Relaxed structures from a DFT study of an adlayer of CN on Al-terminated θ-CuAl2(001)

They can include metastable forms and reference structures, such as a clean host or a free molecule. Learned potentials proposed many of the starting structures, and made any amorphous part.

A slab (Al64C18Cu24N18), relaxed in rev-vdW-DF2 with the first 48 atoms held:
124
Lattice="12.0884 0 0 0 12.0884 0 0 0 25" pbc="T T F"
Al 3.979 0.957 6
Al 10.023 0.957 6
Al 0.957 2.065 6
Al 7.001 2.065 6
Al 5.088 3.979 6
Al 11.132 3.979 6
Al 2.065 5.088 6
Al 8.11 5.088 6
Al 3.979 7.001 6
Al 10.023 7.001 6
Al 0.957 8.11 6
Al 7.001 8.11 6
Al 5.088 10.023 6
Al 11.132 10.023 6
Al 2.065 11.132 6
Al 8.11 11.132 6
Cu 0 0 7.218
Cu 6.044 0 7.218
Cu 3.022 3.022 7.218
Cu 9.066 3.022 7.218
Cu 0 6.044 7.218
Cu 6.044 6.044 7.218
Cu 3.022 9.066 7.218
Cu 9.066 9.066 7.218
Al 2.065 0.957 8.435
Al 8.11 0.957 8.435
Al 5.088 2.065 8.435
Al 11.132 2.065 8.435
Al 0.957 3.979 8.435
Al 7.001 3.979 8.435
Al 3.979 5.088 8.435
Al 10.023 5.088 8.435
Al 2.065 7.001 8.435
Al 8.11 7.001 8.435
Al 5.088 8.11 8.435
Al 11.132 8.11 8.435
Al 0.957 10.023 8.435
Al 7.001 10.023 8.435
Al 3.979 11.132 8.435
Al 10.023 11.132 8.435
Cu 0 0 9.653
Cu 6.044 0 9.653
Cu 3.022 3.022 9.653
Cu 9.066 3.022 9.653
Cu 0 6.044 9.653
Cu 6.044 6.044 9.653
Cu 3.022 9.066 9.653
Cu 9.066 9.066 9.653
Al 3.985 0.908 10.729
Al 10.018 0.989 10.691
Al 11.25 3.937 10.745
Al 4.964 4.055 10.712
Al 9.941 6.944 10.712
Al 8.041 5.031 10.842
Al 3.921 6.934 10.796
Al 5.19 9.922 10.78
Al 11.181 10.024 10.824
Al 8.161 10.968 10.84
Al 1.016 2.016 10.872
Al 2.021 5.024 10.89
Al 7.126 7.962 10.904
Al 0.986 8.098 10.875
Al 2.089 11.071 10.932
Al 7.194 2.009 11.281
C 8.457 0.543 12.04
Cu 11.944 6.117 11.982
Cu 5.991 5.852 12.133
Cu 0.042 12.066 12.057
Cu 3.061 3.02 12.21
Cu 9.371 3.384 12.168
Cu 3.02 8.951 12.192
Cu 9.248 8.998 12.185
Cu 6.35 11.791 12.256
C 5.142 3.952 12.722
C 9.909 7.185 12.78
N 6.124 2.822 12.863
Al 5.221 8.024 12.925
Al 2.352 0.784 13.058
Al 10.632 1.567 13.245
Al 7.176 9.688 13.3
N 9.088 0.352 13.366
Al 5.024 1.346 13.401
Al 0.941 10.018 13.367
Al 4.351 10.72 13.354
Al 10.273 10.896 13.446
Al 1.149 3.636 13.619
N 9.296 6.356 13.647
Al 7.656 3.365 13.848
N 0.036 5.184 13.803
C 0.536 6.436 13.893
Al 7.453 6.494 14.014
Al 2.273 7.419 14.049
Al 11.366 8.069 14.048
Al 10.261 4.793 14.051
Al 3.966 4.381 14.305
Al 7.622 0.305 14.524
N 11.913 2.381 14.49
N 3.909 6.262 14.813
C 1.591 11.362 14.773
N 2.038 0.348 14.991
N 7.087 4.797 15.014
N 2.24 4.154 15.245
N 10.687 11.259 15.219
N 7.861 2.065 15.304
C 4.505 10.385 15.27
N 4.924 1.703 15.357
C 4.639 2.843 15.428
C 7.475 10.034 15.389
N 7.306 7.547 15.567
N 1.922 8.333 15.616
C 11.988 2.195 15.694
N 10.023 4.482 15.827
C 4.396 6.68 15.837
C 10.552 8.192 15.814
C 7.439 8.685 15.867
N 7.623 11.168 15.896
C 6.579 4.796 16.105
C 1.737 4.031 16.33
C 10.869 11.788 16.265
N 4.638 10.085 16.391
C 8.082 2.092 16.493
C 1.645 9.064 16.509
N 10.02 8.307 16.845
C 9.841 4.423 16.996

A slab (Al64C18Cu24N18), relaxed in rev-vdW-DF2 with the first 48 atoms held:
124
Lattice="12.0884 0 0 0 12.0884 0 0 0 25" pbc="T T F"
Al 3.979 0.957 6
Al 10.023 0.957 6
Al 0.957 2.065 6
Al 7.001 2.065 6
Al 5.088 3.979 6
Al 11.132 3.979 6
Al 2.065 5.088 6
Al 8.11 5.088 6
Al 3.979 7.001 6
Al 10.023 7.001 6
Al 0.957 8.11 6
Al 7.001 8.11 6
Al 5.088 10.023 6
Al 11.132 10.023 6
Al 2.065 11.132 6
Al 8.11 11.132 6
Cu 0 0 7.218
Cu 6.044 0 7.218
Cu 3.022 3.022 7.218
Cu 9.066 3.022 7.218
Cu 0 6.044 7.218
Cu 6.044 6.044 7.218
Cu 3.022 9.066 7.218
Cu 9.066 9.066 7.218
Al 2.065 0.957 8.435
Al 8.11 0.957 8.435
Al 5.088 2.065 8.435
Al 11.132 2.065 8.435
Al 0.957 3.979 8.435
Al 7.001 3.979 8.435
Al 3.979 5.088 8.435
Al 10.023 5.088 8.435
Al 2.065 7.001 8.435
Al 8.11 7.001 8.435
Al 5.088 8.11 8.435
Al 11.132 8.11 8.435
Al 0.957 10.023 8.435
Al 7.001 10.023 8.435
Al 3.979 11.132 8.435
Al 10.023 11.132 8.435
Cu 0 0 9.653
Cu 6.044 0 9.653
Cu 3.022 3.022 9.653
Cu 9.066 3.022 9.653
Cu 0 6.044 9.653
Cu 6.044 6.044 9.653
Cu 3.022 9.066 9.653
Cu 9.066 9.066 9.653
Al 3.99 0.912 10.721
Al 9.917 0.924 10.694
Al 9.923 6.922 10.655
Al 11.264 3.968 10.752
Al 4.892 4.164 10.848
Al 0.971 8.156 10.817
Al 5.169 9.922 10.778
Al 11.123 10.032 10.838
Al 1.007 2.027 10.872
Al 2.023 5.025 10.89
Al 8.019 5.019 10.87
Al 3.934 6.979 10.86
Al 8.039 10.816 10.891
Al 2.029 11.108 10.927
Al 7.068 7.95 10.957
Al 7.207 2.018 11.291
C 8.3 0.405 12
Cu 11.99 6.22 11.97
Cu 11.997 0.004 12.071
Cu 9.408 3.389 12.139
Cu 3.135 3.022 12.218
Cu 6.008 5.933 12.162
Cu 9.194 8.903 12.219
Cu 2.973 9.066 12.157
Cu 6.254 11.778 12.236
C 10.057 7.094 12.687
N 6.169 2.838 12.899
C 5.164 3.978 12.879
Al 2.332 0.846 12.992
Al 5.037 8.066 13.122
Al 10.321 1.477 13.282
N 8.883 0.23 13.364
Al 4.984 1.407 13.355
Al 7.12 9.55 13.397
Al 0.828 10.154 13.393
Al 4.31 10.758 13.356
Al 10.102 10.815 13.47
N 9.508 6.241 13.588
Al 7.76 3.305 13.83
Al 1.561 3.861 13.812
N 0.233 5.238 13.827
C 0.604 6.521 13.846
Al 7.672 6.49 13.871
Al 10.476 4.705 13.991
Al 2.107 7.774 14.046
Al 11.309 8.082 14.04
Al 7.402 0.321 14.506
C 11.629 2.022 14.654
Al 4.553 4.474 14.744
C 1.812 11.996 14.683
N 0.553 2.596 14.815
C 4.706 7.085 14.829
N 7.299 4.76 14.978
N 1.4 10.992 15.15
N 4.875 1.571 15.349
N 7.872 2.016 15.311
N 2.68 4.528 15.289
C 7.375 10.325 15.256
C 4.397 10.53 15.287
N 10.488 11.122 15.255
N 4.762 6.149 15.546
C 7.494 7.625 15.456
C 4.839 2.712 15.634
N 10.241 4.268 15.743
N 2.167 8.041 15.841
C 10.692 7.984 15.868
N 7.447 11.234 16.012
C 7.174 4.891 16.172
C 10.752 11.727 16.238
C 2.103 4.639 16.34
N 7.3 8.252 16.424
N 4.447 10.394 16.445
C 8.136 2.023 16.494
C 10.068 4.011 16.886
N 10.441 7.823 16.994
C 2.123 8.109 17.026

A slab (Al64C18Cu24N18), relaxed in rev-vdW-DF2 with the first 48 atoms held:
124
Lattice="12.0884 0 0 0 12.0884 0 0 0 25" pbc="T T F"
Al 3.979 0.957 6
Al 10.023 0.957 6
Al 0.957 2.065 6
Al 7.001 2.065 6
Al 5.088 3.979 6
Al 11.132 3.979 6
Al 2.065 5.088 6
Al 8.11 5.088 6
Al 3.979 7.001 6
Al 10.023 7.001 6
Al 0.957 8.11 6
Al 7.001 8.11 6
Al 5.088 10.023 6
Al 11.132 10.023 6
Al 2.065 11.132 6
Al 8.11 11.132 6
Cu 0 0 7.218
Cu 6.044 0 7.218
Cu 3.022 3.022 7.218
Cu 9.066 3.022 7.218
Cu 0 6.044 7.218
Cu 6.044 6.044 7.218
Cu 3.022 9.066 7.218
Cu 9.066 9.066 7.218
Al 2.065 0.957 8.435
Al 8.11 0.957 8.435
Al 5.088 2.065 8.435
Al 11.132 2.065 8.435
Al 0.957 3.979 8.435
Al 7.001 3.979 8.435
Al 3.979 5.088 8.435
Al 10.023 5.088 8.435
Al 2.065 7.001 8.435
Al 8.11 7.001 8.435
Al 5.088 8.11 8.435
Al 11.132 8.11 8.435
Al 0.957 10.023 8.435
Al 7.001 10.023 8.435
Al 3.979 11.132 8.435
Al 10.023 11.132 8.435
Cu 0 0 9.653
Cu 6.044 0 9.653
Cu 3.022 3.022 9.653
Cu 9.066 3.022 9.653
Cu 0 6.044 9.653
Cu 6.044 6.044 9.653
Cu 3.022 9.066 9.653
Cu 9.066 9.066 9.653
Al 4 0.906 10.747
Al 9.998 0.973 10.691
Al 4.983 4.049 10.709
Al 9.93 6.934 10.675
Al 11.244 3.95 10.758
Al 8.029 5.018 10.848
Al 3.923 6.937 10.786
Al 5.192 9.915 10.77
Al 11.18 10.025 10.823
Al 1.007 2.033 10.864
Al 2.01 5.039 10.888
Al 7.112 7.947 10.926
Al 0.998 8.109 10.871
Al 8.152 10.93 10.866
Al 2.085 11.08 10.922
Al 7.189 1.978 11.296
Cu 11.933 6.162 11.985
Cu 0.031 12.073 12.047
C 8.444 0.504 12.052
Cu 5.997 5.845 12.145
Cu 3.075 3.065 12.179
Cu 9.359 3.375 12.162
Cu 3.03 8.972 12.19
Cu 9.259 8.97 12.191
Cu 6.377 11.739 12.309
C 5.12 3.938 12.723
C 9.97 7.146 12.726
N 6.091 2.798 12.868
Al 2.374 0.839 13.005
Al 5.195 7.976 12.96
Al 10.616 1.565 13.241
N 9.086 0.333 13.384
Al 7.207 9.568 13.373
Al 0.951 10.026 13.361
Al 4.487 10.561 13.42
Al 10.286 10.887 13.446
Al 5.081 1.29 13.489
Al 1.155 3.628 13.588
N 9.358 6.331 13.609
Al 7.641 3.363 13.829
N 0.065 5.187 13.798
C 0.552 6.441 13.895
Al 10.295 4.767 14.044
Al 7.528 6.529 13.975
Al 11.364 8.073 14.042
Al 2.281 7.439 14.051
Al 4.003 4.43 14.324
Al 7.609 0.324 14.527
N 11.912 2.382 14.465
C 1.625 11.407 14.706
N 3.893 6.306 14.827
N 2.07 0.397 14.911
N 7.142 4.813 14.987
N 2.26 4.112 15.201
C 7.599 10.281 15.226
N 10.753 11.23 15.207
N 7.866 2.073 15.311
N 4.909 1.796 15.373
C 4.515 10.662 15.356
C 4.688 2.944 15.493
C 7.099 7.641 15.526
N 1.954 8.406 15.593
C 11.995 2.191 15.668
N 10.054 4.46 15.818
C 10.485 8.148 15.771
C 4.178 6.555 15.98
N 7.747 11.173 15.988
C 6.676 4.842 16.097
C 1.754 3.945 16.279
C 10.988 11.726 16.259
C 8.094 2.113 16.499
N 6.655 8.136 16.489
C 1.696 9.173 16.462
N 4.587 10.789 16.514
N 9.936 8.175 16.799
C 9.861 4.377 16.984

A slab (Al64C18Cu24N18), relaxed in rev-vdW-DF2 with the first 48 atoms held:
124
Lattice="12.0884 0 0 0 12.0884 0 0 0 25" pbc="T T F"
Al 3.979 0.957 6
Al 10.023 0.957 6
Al 0.957 2.065 6
Al 7.001 2.065 6
Al 5.088 3.979 6
Al 11.132 3.979 6
Al 2.065 5.088 6
Al 8.11 5.088 6
Al 3.979 7.001 6
Al 10.023 7.001 6
Al 0.957 8.11 6
Al 7.001 8.11 6
Al 5.088 10.023 6
Al 11.132 10.023 6
Al 2.065 11.132 6
Al 8.11 11.132 6
Cu 0 0 7.218
Cu 6.044 0 7.218
Cu 3.022 3.022 7.218
Cu 9.066 3.022 7.218
Cu 0 6.044 7.218
Cu 6.044 6.044 7.218
Cu 3.022 9.066 7.218
Cu 9.066 9.066 7.218
Al 2.065 0.957 8.435
Al 8.11 0.957 8.435
Al 5.088 2.065 8.435
Al 11.132 2.065 8.435
Al 0.957 3.979 8.435
Al 7.001 3.979 8.435
Al 3.979 5.088 8.435
Al 10.023 5.088 8.435
Al 2.065 7.001 8.435
Al 8.11 7.001 8.435
Al 5.088 8.11 8.435
Al 11.132 8.11 8.435
Al 0.957 10.023 8.435
Al 7.001 10.023 8.435
Al 3.979 11.132 8.435
Al 10.023 11.132 8.435
Cu 0 0 9.653
Cu 6.044 0 9.653
Cu 3.022 3.022 9.653
Cu 9.066 3.022 9.653
Cu 0 6.044 9.653
Cu 6.044 6.044 9.653
Cu 3.022 9.066 9.653
Cu 9.066 9.066 9.653
Al 3.901 0.848 10.619
Al 9.928 0.96 10.741
Al 11.304 3.95 10.716
Al 9.916 6.912 10.66
Al 5.097 9.95 10.729
Al 0.976 8.138 10.844
Al 7.077 8.106 10.832
Al 11.126 10.012 10.832
Al 0.986 1.979 10.88
Al 2.011 5.045 10.876
Al 7.989 5.007 10.892
Al 3.946 7.044 10.882
Al 8.136 10.911 10.857
Al 1.978 11.055 10.913
Al 7.2 1.959 11.242
Al 4.669 4.407 11.196
Cu 11.991 6.185 12.011
C 8.257 0.444 12.101
Cu 9.467 3.432 12.129
Cu 6.149 6.209 12.074
Cu 6.241 11.688 12.125
Cu 11.966 12.05 12.077
Cu 3.004 2.789 12.189
Cu 9.187 8.962 12.227
Cu 2.976 9.083 12.178
C 10.069 7.146 12.661
N 6.243 2.676 12.845
C 4.972 3.454 12.999
Al 2.216 0.634 13.103
Al 4.891 1.305 13.151
Al 5.025 8.052 13.206
Al 10.486 1.561 13.28
Al 7.099 9.627 13.398
Al 0.801 10.035 13.358
Al 4.408 10.691 13.434
N 8.831 0.365 13.462
Al 10.071 10.919 13.471
N 9.506 6.361 13.632
Al 7.795 3.366 13.744
Al 1.235 3.535 13.728
N 0.21 5.15 13.896
C 0.578 6.442 13.947
Al 7.677 6.601 13.944
Al 2.149 7.649 14.042
Al 10.412 4.796 14.095
Al 11.315 8.011 14.097
N 11.819 2.396 14.507
C 4.23 6.719 14.471
C 1.455 11.333 14.809
Al 4.304 3.8 14.892
N 7.162 4.865 14.905
Al 7.692 0.526 14.961
N 4.007 5.682 14.998
N 1.918 0.301 15.075
N 10.593 11.294 15.219
N 5.887 1.149 15.265
C 7.471 10.328 15.268
N 8.273 2.305 15.42
N 2.457 3.527 15.393
C 6.179 4.441 15.435
C 4.436 10.609 15.379
C 5.004 1.912 15.477
C 7.09 7.589 15.533
C 11.809 2.228 15.717
N 2.028 8.284 15.757
C 10.4 8.25 15.791
N 10.096 4.686 15.889
N 7.718 11.133 16.098
C 10.886 11.725 16.286
C 1.888 3.373 16.445
C 8.738 2.271 16.536
N 6.485 7.934 16.473
N 4.5 10.638 16.544
N 9.812 8.418 16.783
C 1.797 8.725 16.835
C 9.748 4.747 17.019
